Relaxed structures from a DFT study of P on O's site in ZnO (P63mc)

They can include metastable forms and reference structures, such as a clean host or a free molecule. Learned potentials proposed many of the starting structures, and made any amorphous part.

A periodic cell (O149PZn150, net moment 1 μB), relaxed in HSE06:
300
Lattice="16.2469 0 0 -8.1234 14.0702 0 0 0 15.663" pbc="T T T"
Zn 6.561 1.888 0.011
Zn 9.748 1.879 0
Zn 12.936 1.892 0.003
Zn -0.208 2.074 0.044
Zn 4.918 4.741 0.011
Zn 8.132 4.695 0.003
Zn 11.357 4.695 -0.001
Zn -1.687 4.765 0.006
Zn -3.256 7.501 0.002
Zn 6.502 7.503 0
Zn 9.745 7.486 -0.001
Zn -4.842 10.228 0.007
Zn 8.107 10.256 0.004
Zn -6.435 12.859 0.047
Zn 3.459 2.002 0.17
O -0.035 1.908 2.017
O 6.523 1.881 1.997
O 9.753 1.88 1.985
O 12.987 1.882 1.987
O -1.634 4.704 1.991
O 1.629 4.698 1.987
O 4.891 4.709 1.997
O 8.128 4.692 1.989
O 11.369 4.692 1.984
O -3.253 7.502 1.987
O 0 7.509 1.978
O 3.255 7.511 1.982
O 6.505 7.506 1.986
O 9.748 7.498 1.985
O -4.867 10.301 1.992
O -1.621 10.316 1.979
O 1.629 10.321 1.982
O 4.878 10.32 1.978
O 8.123 10.304 1.988
O -6.489 13.082 2.024
O -3.241 13.132 1.988
O 0.008 13.134 1.982
O 3.253 13.135 1.978
O 6.505 13.136 1.977
O 3.324 1.919 2.127
Zn 1.637 0.943 2.536
Zn 8.141 0.934 2.618
Zn 11.369 0.935 2.612
Zn 14.604 0.933 2.619
Zn 0 3.787 2.631
Zn 6.505 3.756 2.621
Zn 9.749 3.753 2.615
Zn 12.992 3.757 2.611
Zn -1.622 6.58 2.614
Zn 1.627 6.58 2.601
Zn 4.879 6.584 2.619
Zn 8.124 6.566 2.615
Zn 11.372 6.565 2.614
Zn -3.236 9.374 2.615
Zn 0.005 9.384 2.605
Zn 3.253 9.386 2.606
Zn 6.493 9.378 2.612
Zn 9.75 9.372 2.611
Zn -4.843 12.174 2.632
Zn -1.612 12.19 2.601
Zn 1.631 12.195 2.606
Zn 4.876 12.196 2.595
Zn 8.11 12.179 2.62
Zn 4.928 0.919 2.66
Zn 3.26 3.809 2.661
O 1.624 0.938 4.554
O 4.894 0.93 4.635
O 8.13 0.936 4.601
O 11.37 0.936 4.594
O 14.615 0.938 4.599
O -0.001 3.765 4.609
O 3.253 3.774 4.635
O 6.503 3.754 4.604
O 9.748 3.751 4.599
O 12.993 3.756 4.593
O -1.623 6.573 4.596
O 1.625 6.577 4.588
O 4.875 6.573 4.602
O 8.123 6.566 4.599
O 11.373 6.566 4.598
O -3.242 9.378 4.597
O 0.003 9.382 4.591
O 3.25 9.383 4.592
O 6.495 9.379 4.595
O 9.749 9.374 4.594
O -4.863 12.187 4.61
O -1.615 12.19 4.588
O 1.627 12.194 4.592
O 4.87 12.192 4.581
O 8.119 12.187 4.601
Zn 0.007 1.874 5.193
Zn 3.246 1.874 5.191
Zn 6.514 1.882 5.236
Zn 9.751 1.877 5.226
Zn 12.99 1.881 5.213
Zn -1.634 4.697 5.216
Zn 1.622 4.709 5.226
Zn 4.888 4.701 5.236
Zn 8.127 4.692 5.227
Zn 11.37 4.691 5.223
Zn -3.25 7.504 5.222
Zn 0.002 7.51 5.22
Zn 3.249 7.509 5.222
Zn 6.5 7.506 5.226
Zn 9.748 7.5 5.223
Zn -4.872 10.306 5.217
Zn -1.619 10.318 5.22
Zn 1.627 10.32 5.217
Zn 4.873 10.321 5.218
Zn 8.124 10.309 5.214
Zn -6.497 13.139 5.193
Zn -3.234 13.121 5.227
Zn 0.004 13.13 5.222
Zn 3.251 13.13 5.218
Zn 6.491 13.128 5.206
O -0.005 1.877 7.188
O 3.247 1.875 7.19
O 6.505 1.88 7.216
O 9.745 1.876 7.21
O 12.984 1.881 7.195
O -1.638 4.697 7.197
O 1.625 4.702 7.204
O 4.881 4.694 7.216
O 8.122 4.69 7.211
O 11.367 4.69 7.206
O -3.252 7.503 7.205
O 0 7.507 7.204
O 3.249 7.506 7.207
O 6.497 7.502 7.21
O 9.745 7.499 7.206
O -4.875 10.304 7.198
O -1.623 10.318 7.204
O 1.625 10.319 7.203
O 4.872 10.318 7.203
O 8.121 10.304 7.196
O -6.501 13.128 7.188
O -3.239 13.127 7.205
O 0.001 13.131 7.207
O 3.248 13.131 7.203
O 6.487 13.126 7.185
Zn 1.622 0.937 7.8
Zn 4.875 0.936 7.809
Zn 8.124 0.935 7.837
Zn 11.369 0.936 7.83
Zn 14.608 0.932 7.789
Zn -0.005 3.764 7.793
Zn 3.248 3.754 7.809
Zn 6.5 3.753 7.842
Zn 9.746 3.751 7.833
Zn 12.992 3.753 7.827
Zn -1.625 6.57 7.827
Zn 1.624 6.573 7.837
Zn 4.871 6.569 7.837
Zn 8.121 6.565 7.833
Zn 11.371 6.565 7.83
Zn -3.247 9.378 7.828
Zn 0.001 9.381 7.831
Zn 3.249 9.382 7.83
Zn 6.495 9.378 7.83
Zn 9.746 9.375 7.828
Zn -4.867 12.185 7.794
Zn -1.62 12.191 7.837
Zn 1.625 12.193 7.83
Zn 4.87 12.192 7.832
Zn 8.112 12.185 7.789
O 1.611 0.931 9.798
O 4.875 0.931 9.796
O 8.117 0.935 9.821
O 11.362 0.935 9.814
O 14.588 0.923 9.77
O 6.493 3.749 9.825
O -0.007 3.782 9.774
O 3.243 3.758 9.796
O 9.743 3.752 9.818
O 12.992 3.751 9.811
O -1.626 6.573 9.81
O 1.623 6.568 9.82
O 4.868 6.563 9.821
O 8.12 6.562 9.818
O 11.369 6.564 9.814
O -3.245 9.377 9.811
O 0 9.381 9.815
O 3.247 9.38 9.815
O 6.491 9.373 9.814
O 9.744 9.376 9.811
O -4.853 12.175 9.775
O -1.625 12.193 9.82
O 1.622 12.193 9.815
O 4.869 12.192 9.815
O 8.094 12.174 9.77
Zn -0.047 1.898 10.323
Zn -6.504 13.083 10.326
Zn 3.257 1.881 10.38
Zn 6.49 1.871 10.444
Zn 9.741 1.876 10.439
Zn 12.988 1.874 10.434
Zn -1.632 4.696 10.429
Zn 1.621 4.689 10.436
Zn 4.865 4.686 10.444
Zn 8.118 4.687 10.444
Zn 11.368 4.689 10.439
Zn -3.253 7.503 10.434
Zn -0.002 7.506 10.44
Zn 3.246 7.506 10.443
Zn 6.495 7.499 10.439
Zn 9.744 7.502 10.439
Zn -4.873 10.31 10.43
Zn -1.625 10.317 10.44
Zn 1.624 10.318 10.44
Zn 4.871 10.317 10.44
Zn 8.117 10.312 10.434
Zn -3.254 13.131 10.437
Zn -0.001 13.13 10.444
Zn 3.247 13.131 10.44
Zn 6.497 13.131 10.432
O -0.08 1.918 12.292
O -6.504 13.048 12.295
O 3.233 1.868 12.371
O 6.48 1.871 12.43
O 9.736 1.876 12.423
O 12.981 1.879 12.418
O -1.641 4.701 12.411
O 1.624 4.679 12.425
O 4.861 4.678 12.429
O 8.114 4.685 12.429
O 11.363 4.689 12.424
O -3.256 7.502 12.417
O 0.002 7.505 12.425
O 3.245 7.504 12.428
O 6.493 7.495 12.423
O 9.742 7.497 12.424
O -4.875 10.301 12.411
O -1.624 10.321 12.425
O 1.625 10.319 12.424
O 4.873 10.322 12.425
O 8.118 10.304 12.418
O -3.261 13.138 12.426
O -0.003 13.13 12.428
O 3.252 13.13 12.425
O 6.511 13.14 12.423
Zn 1.537 0.893 12.718
Zn 8.111 0.937 13.044
Zn 11.362 0.937 13.041
Zn 14.617 0.951 13.043
Zn 9.741 3.75 13.047
Zn -0.015 3.751 13.031
Zn 12.992 3.754 13.043
Zn -1.628 6.572 13.04
Zn 4.867 6.558 13.044
Zn 8.118 6.562 13.047
Zn 11.371 6.565 13.045
Zn -3.248 9.377 13.04
Zn 0.001 9.382 13.048
Zn 3.249 9.381 13.049
Zn 6.493 9.372 13.041
Zn 9.747 9.375 13.043
Zn -4.884 12.184 13.033
Zn 1.624 12.194 13.049
Zn 4.883 12.2 13.048
Zn 8.132 12.184 13.046
Zn 4.845 0.942 13.066
Zn 3.238 3.727 13.066
Zn 6.489 3.747 13.052
Zn 1.623 6.558 13.051
Zn -1.634 12.198 13.052
P 1.637 0.943 15.012
O 8.147 0.931 15.029
O 11.351 0.933 15.027
O 14.552 0.963 15.034
O 6.512 3.76 15.042
O 9.745 3.751 15.035
O 12.98 3.765 15.034
O -0.065 3.89 15.014
O -1.632 6.609 15.023
O 1.631 6.574 15.037
O 4.88 6.592 15.029
O 8.121 6.563 15.035
O 11.371 6.564 15.033
O -3.216 9.353 15.024
O 0.01 9.387 15.033
O 3.253 9.389 15.034
O 6.483 9.364 15.027
O 9.75 9.357 15.035
O -4.79 12.07 15.016
O 8.108 12.117 15.035
O -1.617 12.198 15.037
O 1.633 12.194 15.034
O 4.891 12.205 15.035
O 4.949 0.954 15.053
O 3.302 3.815 15.052
Zn 6.529 13.148 15.649
Zn 1.63 4.688 15.656
Zn 0.007 7.511 15.652
Zn 3.251 7.514 15.656
Zn -1.616 10.322 15.652
Zn 1.63 10.322 15.658
Zn 4.877 10.328 15.653
Zn -3.252 13.139 15.657
Zn 0.008 13.129 15.657
Zn 3.259 13.13 15.653

A periodic cell (O149PZn150, net moment 1 μB), relaxed in HSE06:
300
Lattice="16.2469 0 0 -8.1234 14.0702 0 0 0 15.663" pbc="T T T"
Zn 12.954 1.89 0
Zn 4.907 4.741 -0.001
Zn -1.688 4.762 0.006
Zn -3.258 7.5 0
Zn -4.845 10.228 0.007
Zn 8.112 10.271 0
Zn -0.178 2.074 0.109
Zn -6.424 12.88 0.106
Zn 3.498 2.028 0.161
O 6.505 1.874 1.983
O 9.744 1.878 1.981
O 12.98 1.881 1.985
O -1.642 4.708 1.992
O 1.622 4.698 1.984
O 4.875 4.697 1.984
O 8.119 4.687 1.983
O 11.363 4.69 1.983
O -3.257 7.5 1.985
O -0.003 7.509 1.977
O 3.252 7.51 1.979
O 6.499 7.5 1.982
O 9.743 7.494 1.984
O -4.868 10.293 1.992
O -1.623 10.315 1.977
O 1.628 10.321 1.982
O 4.876 10.319 1.978
O 8.118 10.299 1.986
O -3.245 13.127 1.984
O 0.005 13.133 1.979
O 3.25 13.134 1.978
O 6.502 13.134 1.984
O -0.057 1.92 2.078
O 3.296 1.904 2.086
O -6.49 13.059 2.078
Zn 1.609 0.927 2.538
Zn 8.13 0.934 2.611
Zn 11.362 0.935 2.61
Zn 14.586 0.929 2.637
Zn -0.011 3.803 2.649
Zn 6.496 3.751 2.61
Zn 9.742 3.751 2.611
Zn 12.987 3.756 2.611
Zn -1.627 6.583 2.615
Zn 1.624 6.581 2.599
Zn 4.873 6.575 2.612
Zn 8.12 6.562 2.612
Zn 11.368 6.563 2.613
Zn -3.236 9.37 2.615
Zn 0.004 9.384 2.604
Zn 3.252 9.385 2.606
Zn 6.49 9.372 2.611
Zn 9.746 9.369 2.611
Zn -4.837 12.159 2.648
Zn -1.613 12.188 2.599
Zn 1.629 12.195 2.606
Zn 4.872 12.194 2.598
Zn 8.097 12.167 2.637
Zn 4.911 0.912 2.653
Zn 3.245 3.799 2.654
O 1.622 0.937 4.557
O 4.887 0.931 4.624
O 8.125 0.936 4.594
O 11.365 0.936 4.593
O 14.605 0.934 4.615
O -0.005 3.773 4.623
O 3.25 3.768 4.624
O 6.499 3.753 4.593
O 9.744 3.75 4.596
O 12.989 3.756 4.594
O -1.625 6.574 4.597
O 1.625 6.579 4.585
O 4.873 6.569 4.594
O 8.12 6.564 4.596
O 11.371 6.565 4.597
O -3.242 9.376 4.597
O 0.003 9.383 4.59
O 3.25 9.382 4.591
O 6.493 9.375 4.594
O 9.747 9.371 4.594
O -4.859 12.18 4.623
O -1.614 12.189 4.585
O 1.626 12.195 4.591
O 4.866 12.19 4.584
O 8.111 12.181 4.615
Zn 0.002 1.875 5.188
Zn 3.24 1.871 5.193
Zn 6.51 1.882 5.227
Zn 9.746 1.876 5.224
Zn 12.983 1.882 5.221
Zn -1.642 4.701 5.223
Zn 1.622 4.712 5.226
Zn 4.885 4.698 5.227
Zn 8.122 4.69 5.223
Zn 11.366 4.691 5.223
Zn -3.252 7.503 5.224
Zn 0.001 7.51 5.22
Zn 3.249 7.509 5.22
Zn 6.497 7.503 5.224
Zn 9.745 7.498 5.223
Zn -4.874 10.299 5.223
Zn -1.62 10.317 5.22
Zn 1.626 10.32 5.217
Zn 4.872 10.319 5.22
Zn 8.121 10.302 5.221
Zn -6.499 13.134 5.187
Zn -3.232 13.12 5.225
Zn 0.004 13.13 5.22
Zn 3.249 13.131 5.22
Zn 6.485 13.125 5.217
O -0.005 1.88 7.183
O 3.252 1.878 7.187
O 6.51 1.882 7.206
O 9.747 1.876 7.207
O 12.983 1.883 7.2
O -1.64 4.699 7.202
O 1.625 4.707 7.201
O 4.885 4.697 7.206
O 8.123 4.69 7.207
O 11.367 4.691 7.206
O -3.252 7.503 7.207
O 0 7.508 7.204
O 3.25 7.508 7.205
O 6.498 7.503 7.207
O 9.746 7.499 7.206
O -4.874 10.301 7.202
O -1.622 10.318 7.204
O 1.626 10.32 7.203
O 4.874 10.319 7.204
O 8.122 10.303 7.2
O -6.499 13.127 7.183
O -3.236 13.125 7.2
O 0.002 13.132 7.205
O 3.249 13.132 7.204
O 6.487 13.126 7.194
Zn 1.622 0.937 7.787
Zn 4.882 0.934 7.798
Zn 8.126 0.935 7.835
Zn 11.37 0.937 7.833
Zn 14.611 0.935 7.791
Zn -0.005 3.764 7.791
Zn 3.25 3.761 7.798
Zn 6.501 3.754 7.838
Zn 9.746 3.751 7.832
Zn 12.991 3.754 7.833
Zn -1.625 6.571 7.831
Zn 1.625 6.575 7.837
Zn 4.872 6.57 7.835
Zn 8.121 6.565 7.832
Zn 11.371 6.565 7.831
Zn -3.245 9.378 7.831
Zn 0.002 9.382 7.83
Zn 3.25 9.383 7.83
Zn 6.496 9.379 7.833
Zn 9.746 9.374 7.832
Zn -4.867 12.185 7.79
Zn -1.617 12.191 7.837
Zn 1.627 12.194 7.83
Zn 4.871 12.193 7.837
Zn 8.115 12.186 7.791
O 1.622 0.937 9.778
O 4.894 0.926 9.779
O 8.125 0.936 9.819
O 11.37 0.937 9.817
O 14.597 0.926 9.772
O -0.003 3.783 9.77
O 3.249 3.777 9.779
O 6.496 3.751 9.821
O 9.746 3.753 9.817
O 12.995 3.752 9.816
O -1.625 6.573 9.814
O 1.625 6.573 9.819
O 4.873 6.57 9.818
O 8.122 6.564 9.817
O 11.37 6.565 9.815
O -3.244 9.378 9.814
O 0.003 9.383 9.814
O 3.251 9.383 9.815
O 6.496 9.379 9.817
O 9.746 9.378 9.815
O -4.849 12.177 9.77
O -1.619 12.192 9.819
O 1.628 12.195 9.815
O 4.874 12.195 9.82
O 8.1 12.179 9.771
Zn -0.031 1.896 10.326
Zn 3.272 1.89 10.336
Zn -6.497 13.096 10.326
Zn 6.498 1.872 10.439
Zn 9.748 1.877 10.439
Zn 12.998 1.874 10.439
Zn -1.626 4.695 10.433
Zn 1.622 4.691 10.431
Zn 4.87 4.692 10.439
Zn 8.121 4.689 10.442
Zn 11.372 4.69 10.44
Zn -3.252 7.503 10.436
Zn -0.001 7.508 10.44
Zn 3.249 7.509 10.441
Zn 6.499 7.505 10.439
Zn 9.747 7.504 10.44
Zn -4.872 10.316 10.433
Zn -1.623 10.317 10.441
Zn 1.627 10.32 10.439
Zn 4.875 10.321 10.442
Zn 8.122 10.32 10.438
Zn -3.252 13.13 10.432
Zn 0.003 13.13 10.441
Zn 3.252 13.133 10.442
Zn 6.505 13.136 10.436
O -0.054 1.917 12.288
O 3.292 1.902 12.305
O -6.492 13.066 12.287
O 6.497 1.873 12.427
O 9.748 1.876 12.424
O 12.997 1.878 12.424
O -1.633 4.699 12.415
O 1.624 4.684 12.422
O 4.87 4.692 12.426
O 8.119 4.688 12.427
O 11.368 4.69 12.425
O -3.254 7.502 12.419
O 0.003 7.507 12.425
O 3.247 7.509 12.426
O 6.498 7.505 12.423
O 9.745 7.5 12.425
O -4.872 10.307 12.415
O -1.622 10.321 12.425
O 1.628 10.321 12.423
O 4.877 10.327 12.427
O 8.125 10.317 12.423
O -3.257 13.137 12.423
O 0.002 13.129 12.427
O 3.258 13.131 12.428
O 6.52 13.145 12.428
Zn 1.613 0.932 12.737
Zn 4.852 0.946 13.035
Zn 8.124 0.935 13.039
Zn 11.376 0.939 13.041
Zn 14.646 0.96 13.045
Zn -0.008 3.74 13.038
Zn 3.244 3.732 13.034
Zn 6.493 3.749 13.043
Zn 9.745 3.751 13.045
Zn 12.998 3.755 13.043
Zn -1.625 6.57 13.039
Zn 1.625 6.561 13.047
Zn 4.871 6.569 13.039
Zn 8.12 6.565 13.045
Zn 11.372 6.566 13.045
Zn -3.247 9.379 13.039
Zn 0.004 9.384 13.047
Zn 3.253 9.386 13.047
Zn 6.501 9.383 13.041
Zn 9.75 9.379 13.043
Zn -4.89 12.193 13.039
Zn -1.631 12.199 13.047
Zn 1.631 12.196 13.047
Zn 4.894 12.206 13.049
Zn 8.154 12.203 13.045
P 1.607 0.926 14.99
O 4.919 0.948 15.037
O 8.142 0.93 15.027
O 11.36 0.935 15.028
O 14.585 0.971 15.042
O 9.739 3.749 15.033
O 3.282 3.796 15.036
O 6.499 3.753 15.037
O 12.978 3.763 15.035
O -0.068 3.879 15.023
O -1.632 6.608 15.024
O 1.632 6.574 15.035
O 4.876 6.59 15.027
O 8.116 6.56 15.033
O 11.368 6.563 15.034
O -3.218 9.354 15.024
O 0.012 9.389 15.033
O 3.256 9.392 15.033
O 6.488 9.37 15.028
O 9.748 9.356 15.035
O -4.8 12.072 15.024
O 8.128 12.139 15.042
O -1.617 12.199 15.035
O 1.637 12.196 15.033
O 4.899 12.21 15.038
Zn 6.555 1.88 15.661
Zn 9.751 1.876 15.659
Zn 1.616 4.693 15.654
Zn 8.124 4.69 15.661
Zn 11.354 4.693 15.661
Zn 0.005 7.513 15.651
Zn 3.248 7.519 15.654
Zn 6.501 7.507 15.66
Zn 9.741 7.485 15.661
Zn -1.617 10.321 15.651
Zn 1.632 10.324 15.658
Zn 4.88 10.332 15.653
Zn -3.256 13.125 15.654
Zn 0.01 13.126 15.654
Zn 3.263 13.131 15.653
Zn 6.536 13.153 15.656

A periodic cell (O149PZn150, charge -1), relaxed in HSE06:
300
Lattice="16.2469 0 0 -8.1234 14.0702 0 0 0 15.663" pbc="T T T"
Zn 6.573 1.894 0.009
Zn 9.748 1.881 0.005
Zn 12.922 1.894 0.009
Zn -1.678 4.745 0.009
Zn 4.927 4.745 0.009
Zn 8.137 4.698 0.005
Zn 11.358 4.698 0.005
Zn -3.255 7.501 0.004
Zn 6.503 7.501 0.005
Zn 9.748 7.487 0.005
Zn -4.853 10.244 0.009
Zn 8.101 10.244 0.009
Zn -0.192 1.986 0.076
Zn 3.441 1.986 0.076
Zn -6.499 12.91 0.076
O 6.529 1.883 1.997
O 9.748 1.881 1.991
O 12.966 1.883 1.997
O -1.647 4.713 1.997
O 1.624 4.699 1.982
O 4.895 4.713 1.997
O 8.13 4.694 1.991
O 11.365 4.694 1.991
O -3.255 7.501 1.991
O -0.003 7.509 1.982
O 3.252 7.509 1.982
O 6.503 7.501 1.991
O 9.748 7.495 1.991
O -4.866 10.287 1.997
O -1.622 10.313 1.982
O 1.624 10.318 1.986
O 4.87 10.313 1.982
O 8.114 10.287 1.997
O -3.242 13.127 1.982
O 0.005 13.131 1.982
O 3.243 13.131 1.982
O 6.49 13.127 1.982
O -0.079 1.921 2.085
O 3.327 1.921 2.085
O -6.499 13.041 2.084
Zn 1.624 0.937 2.449
Zn 4.913 0.924 2.628
Zn 8.136 0.93 2.617
Zn 11.359 0.93 2.617
Zn 14.583 0.924 2.628
Zn -0.008 3.792 2.628
Zn 3.256 3.792 2.628
Zn 6.504 3.755 2.614
Zn 9.748 3.752 2.619
Zn 12.991 3.755 2.614
Zn -1.626 6.581 2.617
Zn 1.624 6.573 2.594
Zn 4.874 6.581 2.617
Zn 8.123 6.565 2.619
Zn 11.372 6.565 2.619
Zn -3.237 9.372 2.617
Zn 0.001 9.381 2.607
Zn 3.247 9.381 2.607
Zn 6.485 9.372 2.617
Zn 9.748 9.373 2.614
Zn -4.843 12.167 2.628
Zn -1.619 12.19 2.594
Zn 1.624 12.191 2.607
Zn 4.867 12.19 2.594
Zn 8.091 12.167 2.628
O 1.624 0.937 4.517
O 4.897 0.929 4.613
O 8.132 0.933 4.602
O 11.363 0.933 4.602
O 14.598 0.929 4.613
O -0.005 3.776 4.613
O 3.254 3.776 4.613
O 6.506 3.756 4.6
O 9.748 3.751 4.605
O 12.989 3.756 4.6
O -1.626 6.575 4.602
O 1.624 6.581 4.584
O 4.874 6.575 4.602
O 8.123 6.566 4.605
O 11.373 6.566 4.605
O -3.242 9.374 4.602
O 0.002 9.381 4.595
O 3.247 9.381 4.595
O 6.49 9.374 4.602
O 9.748 9.37 4.6
O -4.856 12.177 4.613
O -1.611 12.186 4.584
O 1.624 12.191 4.595
O 4.86 12.186 4.584
O 8.104 12.177 4.613
Zn 0.01 1.87 5.151
Zn 3.239 1.87 5.151
Zn 6.51 1.881 5.22
Zn 9.748 1.876 5.231
Zn 12.985 1.881 5.22
Zn -1.636 4.697 5.22
Zn 1.624 4.708 5.211
Zn 4.884 4.697 5.22
Zn 8.126 4.691 5.229
Zn 11.369 4.691 5.229
Zn -3.25 7.503 5.231
Zn 0.002 7.507 5.222
Zn 3.247 7.507 5.223
Zn 6.498 7.503 5.231
Zn 9.748 7.5 5.229
Zn -4.873 10.304 5.22
Zn -1.621 10.318 5.222
Zn 1.624 10.318 5.221
Zn 4.869 10.318 5.223
Zn 8.121 10.304 5.22
Zn -6.499 13.143 5.151
Zn -3.234 13.123 5.211
Zn 0.001 13.128 5.222
Zn 3.247 13.128 5.222
Zn 6.483 13.123 5.211
O -0.006 1.878 7.156
O 3.254 1.878 7.156
O 6.513 1.883 7.201
O 9.748 1.876 7.214
O 12.982 1.883 7.201
O -1.639 4.699 7.201
O 1.624 4.706 7.189
O 4.887 4.699 7.201
O 8.127 4.692 7.213
O 11.369 4.692 7.213
O -3.25 7.503 7.214
O 0 7.506 7.208
O 3.248 7.506 7.208
O 6.499 7.503 7.214
O 9.748 7.499 7.213
O -4.874 10.301 7.201
O -1.623 10.317 7.208
O 1.624 10.318 7.208
O 4.871 10.317 7.208
O 8.122 10.301 7.201
O -6.499 13.126 7.156
O -3.235 13.123 7.189
O 0.001 13.13 7.208
O 3.247 13.13 7.208
O 6.484 13.123 7.189
Zn 1.624 0.937 7.759
Zn 4.877 0.936 7.78
Zn 8.123 0.935 7.836
Zn 11.372 0.935 7.836
Zn 14.618 0.936 7.78
Zn -0.001 3.756 7.78
Zn 3.249 3.756 7.78
Zn 6.5 3.753 7.835
Zn 9.748 3.751 7.839
Zn 12.995 3.753 7.835
Zn -1.623 6.567 7.836
Zn 1.624 6.568 7.839
Zn 4.871 6.567 7.836
Zn 8.122 6.566 7.839
Zn 11.373 6.566 7.839
Zn -3.248 9.381 7.836
Zn 0 9.38 7.836
Zn 3.248 9.38 7.836
Zn 6.496 9.381 7.836
Zn 9.748 9.378 7.835
Zn -4.871 12.191 7.78
Zn -1.623 12.192 7.839
Zn 1.624 12.193 7.836
Zn 4.871 12.192 7.839
Zn 8.119 12.191 7.781
O 1.624 0.937 9.745
O 4.896 0.925 9.759
O 8.125 0.935 9.818
O 11.37 0.935 9.818
O 14.599 0.925 9.759
O -0.001 3.777 9.759
O 3.249 3.777 9.759
O 6.498 3.751 9.816
O 9.748 3.753 9.821
O 12.998 3.751 9.816
O -1.624 6.569 9.818
O 1.624 6.568 9.82
O 4.873 6.569 9.818
O 8.124 6.565 9.821
O 11.371 6.565 9.821
O -3.247 9.379 9.818
O 0 9.38 9.82
O 3.248 9.38 9.82
O 6.495 9.379 9.818
O 9.748 9.38 9.816
O -4.852 12.181 9.759
O -1.623 12.193 9.82
O 1.624 12.193 9.82
O 4.872 12.193 9.82
O 8.1 12.181 9.759
Zn -0.021 1.888 10.326
Zn 3.27 1.888 10.326
Zn -6.499 13.108 10.326
Zn 6.491 1.87 10.439
Zn 9.748 1.875 10.443
Zn 13.004 1.87 10.439
Zn -1.617 4.686 10.439
Zn 1.624 4.679 10.435
Zn 4.865 4.686 10.439
Zn 8.12 4.688 10.446
Zn 11.376 4.688 10.446
Zn -3.249 7.504 10.443
Zn 0.001 7.502 10.447
Zn 3.247 7.502 10.447
Zn 6.498 7.504 10.443
Zn 9.748 7.507 10.446
Zn -4.874 10.327 10.439
Zn -1.626 10.32 10.447
Zn 1.624 10.318 10.446
Zn 4.874 10.32 10.447
Zn 8.122 10.327 10.439
Zn -3.259 13.137 10.435
Zn -0.003 13.131 10.447
Zn 3.251 13.131 10.447
Zn 6.507 13.137 10.435
O -0.057 1.908 12.276
O 3.306 1.908 12.277
O -6.499 13.066 12.277
O 6.501 1.876 12.418
O 9.748 1.876 12.424
O 12.994 1.876 12.418
O -1.627 4.692 12.418
O 1.624 4.674 12.419
O 4.876 4.692 12.418
O 8.124 4.69 12.429
O 11.371 4.69 12.429
O -3.25 7.503 12.424
O 0.004 7.503 12.43
O 3.244 7.503 12.43
O 6.499 7.503 12.424
O 9.748 7.503 12.429
O -4.874 10.315 12.418
O -1.624 10.322 12.43
O 1.624 10.318 12.429
O 4.872 10.322 12.43
O 8.122 10.314 12.418
O -3.264 13.14 12.42
O -0.004 13.128 12.43
O 3.252 13.128 12.43
O 6.512 13.14 12.42
Zn 1.624 0.937 12.798
Zn 8.118 0.938 13.046
Zn 11.377 0.938 13.046
Zn 6.492 3.748 13.047
Zn 9.748 3.749 13.05
Zn 13.003 3.748 13.047
Zn -1.623 6.561 13.046
Zn 4.872 6.561 13.046
Zn 8.121 6.567 13.05
Zn 11.374 6.567 13.05
Zn -3.253 9.384 13.046
Zn 6.501 9.384 13.046
Zn 9.748 9.387 13.047
Zn 4.843 0.955 13.056
Zn 14.652 0.955 13.056
Zn 0 3.716 13.056
Zn 3.249 3.716 13.056
Zn 1.624 6.543 13.056
Zn -0.001 9.379 13.054
Zn 3.25 9.379 13.054
Zn -4.905 12.212 13.056
Zn -1.644 12.205 13.056
Zn 1.624 12.195 13.054
Zn 4.893 12.205 13.056
Zn 8.154 12.212 13.056
P 1.624 0.938 15.027
O 8.158 0.929 15.029
O 11.337 0.929 15.029
O 5.001 0.95 15.032
O 14.494 0.95 15.032
O 6.525 3.767 15.038
O 9.748 3.753 15.037
O 12.97 3.767 15.038
O -0.075 3.855 15.032
O 3.324 3.855 15.032
O -1.636 6.601 15.029
O 1.624 6.562 15.04
O 4.884 6.601 15.029
O 8.124 6.565 15.037
O 11.371 6.565 15.037
O 9.748 9.349 15.038
O -3.225 9.353 15.029
O 0.003 9.382 15.038
O 3.245 9.382 15.038
O 6.473 9.353 15.029
O -4.822 12.077 15.032
O 8.07 12.077 15.032
O -1.629 12.196 15.04
O 1.624 12.189 15.038
O 4.877 12.196 15.04
Zn 1.624 4.651 15.644
Zn -3.283 13.151 15.644
Zn 6.532 13.151 15.644
Zn 0.005 7.501 15.653
Zn 3.244 7.501 15.653
Zn -1.625 10.323 15.653
Zn 1.624 10.318 15.66
Zn 4.873 10.323 15.653
Zn -0.005 13.128 15.653
Zn 3.253 13.128 15.653
